Relaxed crystal structures

Fe8P (R-3), relaxed in PBE:
{"group": "R-3", "cell": {"a": 6.926, "c": 7.328}, "sites": [["P", "3a", 0, 0, 0], ["Fe", "6c", 0, 0, 0.3321], ["Fe", "18f", 0.3285, -0.0028, 0.1094]]}

Fe8H (I-4m2), relaxed in r2SCAN:
{"group": "I-4m2", "cell": {"a": 5.768, "c": 5.783}, "sites": [["H", "2a", 0, 0, 0], ["Fe", "8i", 0.2585, 0, 0.129], ["Fe", "8i", 0.2509, 0, 0.6238]]}

Fe4H (I-42m), relaxed in r2SCAN:
{"group": "I-42m", "cell": {"a": 4.106, "c": 5.795}, "sites": [["H", "2a", 0, 0, 0], ["Fe", "8i", 0.2581, 0.2581, 0.1279]]}

Fe2H (P-4m2), relaxed in r2SCAN:
{"group": "P-4m2", "cell": {"a": 2.978, "c": 2.957}, "sites": [["H", "1a", 0, 0, 0], ["Fe", "2g", 0, 0.5, 0.2614]]}
